Relaxed surfaces of Lu2TiO5 (Cmcm)

Miller indices refer to the conventional cell with roughly a = 4.0 Å, b = 10.7 Å, c = 10.4 Å. A slab's termination, or an adsorbate's site, needn't be the most stable one. Unless it was free, the lattice is the bulk crystal's, which may come from another functional.

A (110) slab (12 Lu, 30 O and 6 Ti atoms), relaxed in r2SCAN:
48
Lattice="5.7371 0 0 0 10.3104 0 0 0 24.9287" pbc="T T F"
O 1.6 1.052 7.649
O 1.6 4.103 7.649
O 1.833 7.733 7.799
Lu 2.926 5.78 8.18
Lu 2.926 9.686 8.18
Ti 2.521 2.578 8.403
O 3.915 1.265 8.653
O 3.915 3.89 8.653
O 4.985 6.409 8.673
O 4.985 9.057 8.673
Ti 0.493 7.733 9.131
Lu 0.117 0.717 9.216
Lu 0.117 4.439 9.216
O 1.645 6.041 9.796
O 1.645 9.425 9.796
O 1.406 2.578 9.872
O 0.008 0.924 11.363
O 0.008 4.231 11.363
O 0.232 7.733 11.415
Lu 1.514 5.856 11.931
Lu 1.514 9.61 11.931
Ti 1.147 2.578 12.007
O 2.399 1.261 12.402
O 2.399 3.894 12.402
O 3.496 6.416 12.527
O 3.496 9.049 12.527
Ti 4.748 7.733 12.921
Lu 4.381 0.7 12.998
Lu 4.381 4.455 12.998
O 5.663 2.578 13.514
O 0.15 6.08 13.566
O 0.15 9.386 13.566
O 4.25 0.885 15.133
O 4.25 4.27 15.133
O 4.489 7.733 15.057
Lu 0.041 5.872 15.713
Lu 0.041 9.594 15.713
Ti 5.402 2.578 15.798
O 0.91 1.254 16.256
O 0.91 3.902 16.256
O 1.98 6.42 16.276
O 1.98 9.045 16.276
Ti 3.374 7.733 16.526
Lu 2.969 0.625 16.748
Lu 2.969 4.53 16.748
O 4.062 2.578 17.13
O 4.295 6.207 17.28
O 4.295 9.259 17.28

A (023) slab (16 Lu, 40 O and 8 Ti atoms), relaxed in r2SCAN:
64
Lattice="4.0005 0 0 2.0003 19.1447 0 0 0 26.6392" pbc="T T F"
O 4.001 6.417 7.641
O 2 12.458 8.256
O 2 16.562 8.385
O 2 3.671 8.494
O 4.001 10.266 8.475
Lu 4.001 4.677 8.605
Ti 2 10.758 8.784
Lu 4.001 7.978 8.966
Lu 2 14.435 9.017
Lu 4.001 17.176 8.974
O 2 0.225 9.412
O 2 8.667 9.4
Ti 2 2.068 9.508
O 4.001 14.931 9.525
O 4.001 2.393 9.685
O 4.001 6.006 10.314
O 2 11.07 10.585
O 4.001 17.013 11.097
O 2 14.663 11.269
O 2 2.132 11.39
O 4.001 8.386 11.48
Lu 2 9.085 11.557
Ti 4.001 15.173 11.599
Lu 4.001 19.003 11.876
Lu 4.001 2.605 11.962
Ti 4.001 6.48 12.058
Lu 2 12.477 12.13
O 4.001 13.218 12.285
O 4.001 0.361 12.36
O 4.001 4.641 12.542
O 2 6.938 12.487
O 2 10.539 13.268
O 4.001 15.623 13.371
O 4.001 2.377 14.097
O 2 0.08 14.152
O 4.001 6.657 14.279
O 2 12.944 14.354
Lu 4.001 13.685 14.51
Ti 4.001 0.538 14.582
Lu 4.001 4.413 14.677
Lu 2 7.16 14.763
Ti 2 10.989 15.04
Lu 4.001 17.077 15.082
O 2 4.885 15.249
O 2 17.777 15.16
O 4.001 11.499 15.37
O 2 9.149 15.542
O 4.001 15.093 16.054
O 4.001 1.011 16.325
O 4.001 4.625 16.954
Ti 2 4.949 17.131
O 2 11.232 17.114
O 2 6.793 17.227
O 4.001 17.495 17.24
Lu 4.001 11.727 17.622
Lu 2 8.986 17.665
Lu 2 18.184 17.673
Ti 4.001 15.404 17.855
Lu 4.001 2.341 18.034
O 2 3.347 18.145
O 2 15.896 18.164
O 4.001 9.6 18.254
O 4.001 13.705 18.383
O 4.001 0.601 18.998

A (011) slab (12 Lu, 30 O and 6 Ti atoms), relaxed in r2SCAN:
48
Lattice="4.0005 0 0 0 14.8982 0 0 0 26.0548" pbc="T T F"
O 0 0.436 7.764
O 2 2.631 7.884
Lu 0 13.055 8.125
Ti 2 0.884 8.152
O 2 13.621 8.311
O 0 10.983 8.688
O 2 6.582 8.857
Lu 2 4.405 9.062
Lu 0 7.083 9.568
O 0 4.759 9.655
O 2 0.828 9.957
O 0 13.071 10.264
Ti 0 10.846 10.442
O 0 8.989 10.564
Lu 2 13.597 10.669
O 2 11.332 10.952
O 2 4.196 11.306
O 0 6.49 11.636
Ti 0 4.637 11.712
Lu 2 1.913 11.757
O 0 2.571 12.037
O 2 14.714 12.496
Lu 0 8.412 12.738
O 0 10.659 12.672
Lu 2 10.995 13.317
O 2 8.748 13.382
O 0 4.693 13.559
O 2 1.937 14.018
Lu 0 2.596 14.298
Ti 2 14.77 14.343
O 2 12.917 14.419
O 0 0.313 14.749
O 0 8.075 15.103
Lu 0 5.81 15.386
O 2 10.418 15.491
Ti 2 8.561 15.613
O 2 6.336 15.791
O 0 3.681 16.097
O 2 14.648 16.4
Lu 2 12.324 16.487
Lu 0 0.104 16.993
O 0 12.825 17.198
O 2 8.424 17.367
O 0 5.786 17.744
Ti 0 3.625 17.903
Lu 2 6.352 17.93
O 0 1.877 18.171
O 2 4.072 18.291

A (010) slab (8 Lu, 20 O and 4 Ti atoms), relaxed in r2SCAN:
32
Lattice="4.0005 0 0 0 10.3104 0 0 0 24.9156" pbc="T T F"
O 0 1.202 7.648
O 0 3.953 7.648
Lu 0 5.726 8.722
Lu 0 9.739 8.722
Ti 0 2.578 8.753
O 2 6.13 9.232
O 2 9.335 9.232
O 2 2.578 9.557
O 0 7.733 10.005
O 0 0.811 10.293
O 0 4.344 10.293
Ti 2 7.733 10.555
Lu 2 0.762 10.972
Lu 2 4.394 10.972
O 2 6.417 11.873
O 2 9.049 11.873
O 2 1.261 13.042
O 2 3.894 13.042
Lu 2 5.917 13.944
Lu 2 9.549 13.944
Ti 2 2.578 14.361
O 0 5.966 14.622
O 0 9.5 14.622
O 0 2.578 14.91
O 2 7.733 15.358
O 2 0.975 15.684
O 2 4.18 15.684
Lu 0 0.571 16.194
Lu 0 4.584 16.194
Ti 0 7.733 16.163
O 0 6.358 17.268
O 0 9.108 17.268

A (012) slab (20 Lu, 50 O and 10 Ti atoms), relaxed in r2SCAN:
80
Lattice="4.0005 0 0 0 23.8519 0 0 0 27.3718" pbc="T T F"
O 0 8.548 7.582
O 2 2.606 7.71
O 2 6.459 8.137
Lu 0 10.486 8.258
Ti 0 6.956 8.393
O 2 11.126 8.516
O 0 23.837 8.847
Lu 2 0.986 8.865
Lu 2 4.281 8.881
O 0 5.015 9.236
O 2 17.644 9.449
O 2 13.537 9.929
Lu 0 18.323 9.969
O 0 7.57 10.107
O 0 20.546 10.148
Ti 0 22.379 10.054
O 2 22.725 10.197
O 0 11.173 10.32
O 2 2.498 10.424
Lu 2 15.631 10.376
Ti 2 11.857 10.468
O 0 16.165 10.766
O 2 5.007 11.314
Lu 0 5.716 11.331
Lu 0 9.149 11.525
O 2 9.83 11.607
O 0 22.657 11.917
Ti 2 3.184 12.102
O 0 18.41 12.087
O 2 12.346 12.305
Lu 2 23.191 12.433
O 0 3.688 12.476
O 2 16.122 12.54
Lu 0 20.456 12.66
O 2 1.422 12.794
Ti 0 16.632 12.821
O 0 7.329 12.861
O 2 21.012 13.088
O 0 9.857 13.7
Lu 2 10.647 13.693
Lu 2 13.988 13.678
O 0 14.779 13.672
O 2 3.623 14.284
O 0 17.307 14.511
Ti 0 8.003 14.55
O 2 23.214 14.578
Lu 0 4.18 14.712
O 2 8.513 14.832
Lu 2 1.444 14.939
O 0 20.948 14.896
O 2 12.289 15.067
O 0 6.226 15.284
Ti 2 21.451 15.27
O 0 1.979 15.454
O 2 14.806 15.765
Lu 0 15.487 15.847
Lu 0 18.92 16.041
O 2 19.629 16.058
O 0 8.471 16.606
Ti 2 12.779 16.904
O 2 22.138 16.948
Lu 2 9.005 16.996
O 0 13.463 17.051
O 2 1.91 17.175
O 0 4.09 17.224
Ti 0 2.257 17.318
O 0 17.066 17.265
Lu 0 6.313 17.402
O 2 11.098 17.443
O 2 6.991 17.923
O 0 19.621 18.136
O 0 0.799 18.524
Lu 2 20.355 18.491
Lu 2 23.65 18.507
O 2 13.51 18.856
Ti 0 17.679 18.979
Lu 0 14.149 19.114
O 2 18.177 19.235
O 2 22.03 19.661
O 0 16.088 19.79

A (130) slab (16 Lu, 40 O and 8 Ti atoms), relaxed in r2SCAN:
64
Lattice="8.0574 0 0 0 10.3104 0 0 0 25.257" pbc="T T F"
O 5.225 1.057 7.664
O 5.225 4.098 7.664
O 2.678 6.353 7.683
O 2.678 9.112 7.683
O 5.363 7.733 8.016
Lu 3.297 0.61 8.494
Lu 3.297 4.545 8.494
Ti 3.456 7.733 8.489
Lu 6.204 5.812 8.728
Lu 6.204 9.654 8.728
Ti 5.732 2.578 8.761
O 6.892 1.271 9.572
O 4.069 2.578 9.574
O 6.892 3.884 9.572
O 4.376 5.877 9.714
O 4.376 9.589 9.714
O 2.11 0.929 10.238
O 2.11 4.226 10.238
O 7.671 6.416 10.205
O 7.671 9.05 10.205
O 2.337 7.733 10.399
Lu 0.155 0.709 11.103
Lu 0.155 4.446 11.103
Ti 0.531 7.733 11.142
Ti 2.837 2.578 11.348
Lu 3.203 5.858 11.496
Lu 3.203 9.607 11.496
O 1.113 2.578 12.113
O 3.758 1.258 12.288
O 3.758 3.897 12.288
O 1.218 6.125 12.274
O 1.218 9.34 12.274
O 7.177 0.97 12.983
O 7.177 4.185 12.983
O 4.636 6.413 12.969
O 4.636 9.052 12.969
O 7.282 7.733 13.144
Lu 5.192 0.703 13.761
Lu 5.192 4.452 13.761
Ti 5.558 7.733 13.909
Ti 7.863 2.578 14.115
Lu 0.183 5.864 14.154
Lu 0.183 9.602 14.154
O 6.058 2.578 14.858
O 6.285 6.084 15.019
O 6.285 9.382 15.019
O 0.724 1.261 15.051
O 0.724 3.894 15.051
O 4.019 0.722 15.543
O 4.019 4.434 15.543
O 1.503 6.426 15.685
O 4.326 7.733 15.683
O 1.503 9.039 15.685
Lu 2.191 0.657 16.529
Lu 2.191 4.499 16.529
Ti 2.663 7.733 16.496
Ti 4.938 2.578 16.768
Lu 5.097 5.765 16.763
Lu 5.097 9.7 16.763
O 3.032 2.578 17.241
O 5.717 1.198 17.574
O 5.717 3.957 17.574
O 3.17 6.212 17.593
O 3.17 9.253 17.593

A (100) slab (24 Lu, 60 O and 12 Ti atoms), relaxed in r2SCAN:
96
Lattice="10.3104 0 0 0 10.7542 0 0 0 25.2413" pbc="T T F"
O 1.267 0.442 7.569
O 3.889 0.442 7.569
Lu 5.791 1.583 7.63
Lu 9.674 1.583 7.63
O 1.08 2.991 7.615
O 4.076 2.991 7.615
O 6.235 7.763 7.615
O 9.231 7.763 7.615
Lu 0.636 9.171 7.63
Lu 4.519 9.171 7.63
O 6.422 10.312 7.569
O 9.044 10.312 7.569
O 7.733 2.736 7.711
O 2.578 8.018 7.711
Ti 2.578 1.824 7.949
Ti 7.733 8.93 7.949
Ti 7.733 3.465 9.46
O 6.411 4.794 9.515
O 9.054 4.794 9.515
O 1.256 5.961 9.515
O 3.899 5.961 9.515
Ti 2.578 7.289 9.46
O 5.999 2.187 9.601
O 9.467 2.187 9.601
Lu 0.727 3.853 9.568
Lu 4.428 3.853 9.568
Lu 5.883 6.902 9.568
Lu 9.583 6.902 9.568
O 0.843 8.567 9.601
O 4.312 8.567 9.601
O 2.578 2.347 9.738
O 7.733 8.407 9.738
Lu 5.85 1.529 11.63
Lu 9.616 1.529 11.63
O 7.733 2.891 11.59
O 0.932 3.162 11.607
O 4.223 3.162 11.607
O 6.087 7.592 11.607
O 9.379 7.592 11.607
O 2.578 7.863 11.59
Lu 0.695 9.225 11.63
Lu 4.46 9.225 11.63
O 1.266 0.541 11.714
O 3.889 0.541 11.714
O 6.421 10.213 11.714
O 9.044 10.213 11.714
Ti 2.578 1.855 11.778
Ti 7.733 8.899 11.778
Ti 7.733 3.522 13.464
O 6.421 4.836 13.527
O 9.044 4.836 13.527
O 1.266 5.918 13.527
O 3.889 5.918 13.527
Ti 2.578 7.232 13.464
O 6.087 2.215 13.635
O 9.379 2.215 13.635
Lu 0.695 3.848 13.611
Lu 4.46 3.848 13.611
Lu 5.85 6.906 13.611
Lu 9.616 6.906 13.611
O 0.932 8.539 13.635
O 4.223 8.539 13.635
O 2.578 2.486 13.651
O 7.733 8.268 13.651
O 7.733 3.03 15.503
O 2.578 7.724 15.503
O 0.843 3.19 15.64
O 4.312 3.19 15.64
O 5.999 7.564 15.64
O 9.467 7.564 15.64
O 1.256 0.583 15.726
O 3.899 0.583 15.726
Lu 5.883 1.525 15.673
Lu 9.583 1.525 15.673
Lu 0.727 9.23 15.673
Lu 4.428 9.23 15.673
O 6.411 10.171 15.726
O 9.054 10.171 15.726
Ti 2.578 1.912 15.782
Ti 7.733 8.842 15.782
Ti 7.733 3.553 17.293
Ti 2.578 7.201 17.293
O 2.578 2.641 17.53
O 7.733 8.114 17.53
O 6.235 2.386 17.626
O 9.231 2.386 17.626
Lu 0.636 3.794 17.612
Lu 4.519 3.794 17.612
Lu 5.791 6.96 17.612
Lu 9.674 6.96 17.612
O 1.08 8.369 17.626
O 4.076 8.369 17.626
O 6.422 4.935 17.672
O 9.044 4.935 17.672
O 1.267 5.819 17.672
O 3.889 5.819 17.672
